Relaxed structures: Pm-3m LuMg(110) on I-43d Sc4C3(110)

2 cells of LuMg(110) on 1 of Sc4C3(110), with [1-1-1] along [1-1-1]; the film is strained by −3.0% and −3.0% in the plane and +1.3% along its normal. The learned potential PET-MAD placed the film on the substrate, for up to three pairs of terminations. DFT then relaxed up to 6 Å on each side of the interface, with the rest of the substrate held and the rest of the film rigid, and the same atoms of each slab alone.

The interface (27 C, 10 Lu, 10 Mg and 36 Sc atoms), relaxed in r2SCAN+rVV10:
83
Lattice="6.2301 0 0 -2.0767 5.8738 0 0 0 50.4" pbc="T T F"
Sc 3.386 3.033 7.337
Sc 0.646 5.035 7.697
C -0.816 3.442 7.819
C 2.42 1.276 8.476
C 2.549 4.554 8.872
Sc 0.203 0.145 9.115
Sc 1.414 2.843 9.704
Sc 4.632 3.063 9.804
Sc 3.335 0.302 10.257
C -0.601 4.885 10.585
C 5.665 1.365 10.9
C 2.592 2.56 11.641
Sc 3.342 4.703 11.808
Sc 1.229 0.863 12.25
Sc 0.237 3.838 12.32
Sc 4.362 1.763 12.791
C 1.557 5.507 12.917
C -1.557 4.405 13.552
C 0.519 1.836 14.188
Sc 2.285 3.232 14.313
Sc 2.49 0 14.824
Sc 5.604 0 14.824
Sc -0.83 3.232 15.335
C 3.634 1.836 15.46
C 1.558 4.405 16.096
C -1.558 5.507 16.732
Sc 1.247 1.763 16.857
Sc 4.362 0.879 17.368
Sc 3.324 3.816 17.368
Sc 0.208 4.7 17.878
C -0.519 2.57 18.003
C 2.596 1.468 18.639
C 2.596 4.772 19.275
Sc 0.209 0.295 19.4
Sc 1.451 2.937 19.911
Sc 4.566 2.937 19.911
Sc 3.324 0.295 20.422
C -0.519 4.772 20.547
C -0.519 1.468 21.183
C 2.596 2.57 21.819
Sc 3.324 4.7 21.944
Sc 1.247 0.879 22.454
Sc 0.209 3.816 22.454
Sc 4.362 1.763 22.965
C 1.557 5.507 23.09
C -1.557 4.405 23.726
C 0.519 1.836 24.362
Sc 2.276 3.218 24.529
Sc 5.616 0.023 24.954
Sc 0.412 5.854 25.044
Sc -0.836 3.224 25.494
C 3.603 1.832 25.719
C 1.53 4.347 26.364
C -1.437 5.475 26.697
Sc 1.285 1.758 27.081
Sc 3.433 3.941 27.467
Sc 4.368 0.799 27.632
Sc 0.09 4.649 28.11
C -0.645 2.522 28.3
C 2.569 1.047 29
C 3.234 4.972 29.463
Sc 0.389 1.022 29.77
Sc 3.936 2.937 29.99
Lu 1.537 5.678 30.777
Mg -1.78 5.169 32.401
Mg 2.347 2.285 32.589
Lu -0.733 2.284 32.835
Mg 4.28 0.596 35.125
Lu 1.188 0.812 35.197
Lu 3.502 3.647 35.202
Mg 0.415 3.854 35.192
Lu -0.766 2.228 37.873
Mg 2.349 2.228 37.873
Mg -1.804 5.165 37.873
Lu 1.311 5.165 37.873
Mg 4.432 0.752 40.403
Mg 0.279 3.689 40.403
Lu 1.314 0.753 40.588
Lu 3.391 3.69 40.588
Lu -0.762 2.232 42.952
Lu 1.315 5.169 42.952
Mg 2.353 2.231 43.271
Mg -1.801 5.168 43.271

The slab of I-43d Sc4C3(110) alone (27 C and 36 Sc atoms), relaxed in r2SCAN+rVV10:
63
Lattice="6.2301 0 0 -2.0767 5.8738 0 0 0 35.84" pbc="T T F"
Sc 3.386 3.033 6.612
Sc 0.646 5.035 6.973
C -0.816 3.442 7.094
C 2.42 1.276 7.752
C 2.549 4.554 8.147
Sc 0.203 0.145 8.39
Sc 1.414 2.843 8.979
Sc 4.632 3.063 9.08
Sc 3.335 0.302 9.533
C -0.601 4.885 9.86
C 5.665 1.365 10.176
C 2.592 2.56 10.917
Sc 3.342 4.703 11.084
Sc 1.229 0.863 11.525
Sc 0.237 3.838 11.595
Sc 4.362 1.763 12.067
C 1.557 5.507 12.192
C -1.557 4.405 12.828
C 0.519 1.836 13.464
Sc 2.285 3.232 13.589
Sc 2.49 0 14.1
Sc 5.604 0 14.1
Sc -0.83 3.232 14.611
C 3.634 1.836 14.736
C 1.558 4.405 15.372
C -1.558 5.507 16.007
Sc 1.247 1.763 16.133
Sc 4.362 0.879 16.643
Sc 3.324 3.816 16.643
Sc 0.208 4.7 17.154
C -0.519 2.57 17.279
C 2.596 1.468 17.915
C 2.596 4.772 18.551
Sc 0.209 0.295 18.676
Sc 1.451 2.937 19.187
Sc 4.566 2.937 19.187
Sc 3.324 0.295 19.697
C -0.519 4.772 19.823
C -0.519 1.468 20.458
C 2.596 2.57 21.094
Sc 3.324 4.7 21.219
Sc 1.247 0.879 21.73
Sc 0.209 3.816 21.73
Sc 4.362 1.763 22.241
C 1.557 5.507 22.366
C -1.557 4.405 23.002
C 0.519 1.836 23.638
Sc 2.277 3.223 23.808
Sc 5.618 0.034 24.239
Sc 0.407 5.853 24.322
Sc -0.835 3.251 24.755
C 3.638 1.819 24.937
C 1.478 4.325 25.676
C -1.437 5.467 25.988
Sc 1.249 1.788 26.331
Sc 3.434 3.902 26.756
Sc 4.283 0.779 26.868
Sc 0.068 4.637 27.471
C -0.72 2.443 27.694
C 2.461 1.211 28.108
C 3.475 4.763 28.73
Sc 0.345 0.801 28.836
Sc 3.771 2.72 29.223

The strained slab of Pm-3m LuMg(110) alone (10 Lu and 10 Mg atoms), relaxed in r2SCAN+rVV10:
20
Lattice="6.2301 0 0 -2.0767 5.8738 0 0 0 24" pbc="T T F"
Mg 2.349 2.152 6.496
Mg 4.425 5.087 6.496
Lu 5.465 2.15 6.915
Lu 1.31 5.088 6.915
Lu 1.311 0.68 9.227
Lu 3.388 3.617 9.226
Mg 4.427 0.681 9.469
Mg 0.273 3.618 9.469
Mg 2.344 2.153 12.006
Lu 5.459 2.153 12.006
Lu 1.306 5.09 12.006
Mg 4.421 5.09 12.006
Mg 4.427 0.678 14.535
Mg 0.274 3.615 14.535
Lu 1.309 0.679 14.72
Lu 3.386 3.616 14.72
Lu 5.463 2.157 17.084
Lu 1.31 5.094 17.084
Mg 2.348 2.156 17.403
Mg 4.424 5.093 17.403

The interface (27 C, 10 Lu, 10 Mg and 36 Sc atoms), relaxed in r2SCAN+rVV10:
83
Lattice="6.2301 0 0 -2.0767 5.8738 0 0 0 50.4" pbc="T T F"
Sc 1.478 2.599 7.366
Sc 4.275 0.554 7.661
C -0.371 1.999 8.094
C 2.622 1.504 8.765
C 2.661 4.795 9.179
Sc 0.372 0.299 9.421
Sc 4.585 2.975 9.658
Sc 1.463 3.024 10.066
Sc 3.33 0.227 10.464
C -0.537 4.737 10.685
C 5.703 1.443 11.205
C 2.549 2.607 11.923
Sc 3.385 4.689 11.96
Sc 1.235 0.864 12.479
Sc 0.209 3.796 12.521
Sc 4.362 1.763 12.984
C 1.557 5.507 13.109
C -1.557 4.405 13.745
C 0.519 1.836 14.38
Sc 2.285 3.232 14.506
Sc 2.49 0 15.016
Sc 5.604 0 15.016
Sc -0.83 3.232 15.527
C 3.634 1.836 15.652
C 1.558 4.405 16.288
C -1.558 5.507 16.924
Sc 1.247 1.763 17.049
Sc 4.362 0.879 17.56
Sc 3.324 3.816 17.56
Sc 0.208 4.7 18.07
C -0.519 2.57 18.196
C 2.596 1.468 18.831
C 2.596 4.772 19.467
Sc 0.209 0.295 19.592
Sc 1.451 2.937 20.103
Sc 4.566 2.937 20.103
Sc 3.324 0.295 20.614
C -0.519 4.772 20.739
C -0.519 1.468 21.375
C 2.596 2.57 22.011
Sc 3.324 4.7 22.136
Sc 1.247 0.879 22.647
Sc 0.209 3.816 22.647
Sc 4.362 1.763 23.157
C 1.557 5.507 23.282
C -1.557 4.405 23.918
C 0.519 1.836 24.554
Sc 2.273 3.235 24.722
Sc 3.531 5.85 25.125
Sc 0.407 5.834 25.189
C 3.671 1.796 25.694
Sc -0.897 3.293 25.716
C 1.58 4.425 26.569
C -1.562 5.438 26.982
Sc 1.158 1.75 27.13
Sc 4.421 0.856 27.484
Sc 3.363 3.789 28.042
Sc 0.147 4.859 28.327
C -0.581 2.603 28.452
C 2.638 1.437 28.749
Sc 1.128 2.488 29.968
C 2.218 4.613 29.999
Sc 4.21 1.088 30.146
Lu 3.931 4.616 31.531
Mg 0.979 4.721 32.112
Mg 5.482 1.967 32.642
Lu 2.31 1.804 32.807
Lu 4.338 0.271 34.981
Mg 3.667 3.359 35.05
Mg 1.189 0.143 35.057
Lu 0.521 3.234 35.151
Lu 2.451 1.746 37.747
Mg 5.566 1.746 37.747
Mg 1.413 4.683 37.747
Lu 4.528 4.683 37.747
Mg 1.419 0.271 40.277
Mg 3.496 3.207 40.277
Lu 4.531 0.272 40.462
Lu 0.378 3.209 40.462
Lu 2.455 1.75 42.826
Lu 4.532 4.687 42.826
Mg 5.57 1.749 43.144
Mg 1.416 4.686 43.144

The slab of I-43d Sc4C3(110) alone (27 C and 36 Sc atoms), relaxed in r2SCAN+rVV10:
63
Lattice="6.2301 0 0 -2.0767 5.8738 0 0 0 36" pbc="T T F"
Sc 1.478 2.599 6.535
Sc 4.275 0.554 6.83
C -0.371 1.999 7.263
C 2.622 1.504 7.935
C 2.661 4.795 8.348
Sc 0.372 0.299 8.59
Sc 4.585 2.975 8.827
Sc 1.463 3.024 9.235
Sc 3.33 0.227 9.633
C -0.537 4.737 9.854
C 5.703 1.443 10.375
C 2.549 2.607 11.092
Sc 3.385 4.689 11.13
Sc 1.235 0.864 11.649
Sc 0.209 3.796 11.69
Sc 4.362 1.763 12.153
C 1.557 5.507 12.278
C -1.557 4.405 12.914
C 0.519 1.836 13.55
Sc 2.285 3.232 13.675
Sc 2.49 0 14.186
Sc 5.604 0 14.186
Sc -0.83 3.232 14.696
C 3.634 1.836 14.822
C 1.558 4.405 15.457
C -1.558 5.507 16.093
Sc 1.247 1.763 16.218
Sc 4.362 0.879 16.729
Sc 3.324 3.816 16.729
Sc 0.208 4.7 17.24
C -0.519 2.57 17.365
C 2.596 1.468 18.001
C 2.596 4.772 18.637
Sc 0.209 0.295 18.762
Sc 1.451 2.937 19.273
Sc 4.566 2.937 19.273
Sc 3.324 0.295 19.783
C -0.519 4.772 19.908
C -0.519 1.468 20.544
C 2.596 2.57 21.18
Sc 3.324 4.7 21.305
Sc 1.247 0.879 21.816
Sc 0.209 3.816 21.816
Sc 4.362 1.763 22.327
C 1.557 5.507 22.452
C -1.557 4.405 23.088
C 0.519 1.836 23.724
Sc 2.276 3.224 23.905
Sc 3.518 5.864 24.314
Sc 0.413 5.852 24.379
Sc -0.875 3.29 24.877
C 3.677 1.799 24.959
C 1.54 4.39 25.665
C -1.582 5.465 26.151
Sc 1.178 1.751 26.384
Sc 4.456 0.867 26.791
Sc 3.366 3.819 27.182
Sc 0.153 4.855 27.442
C -0.505 2.603 27.708
C 2.625 1.464 28.098
C 2.037 4.717 28.749
Sc 1.211 2.739 29.177
Sc 4.08 0.808 29.468
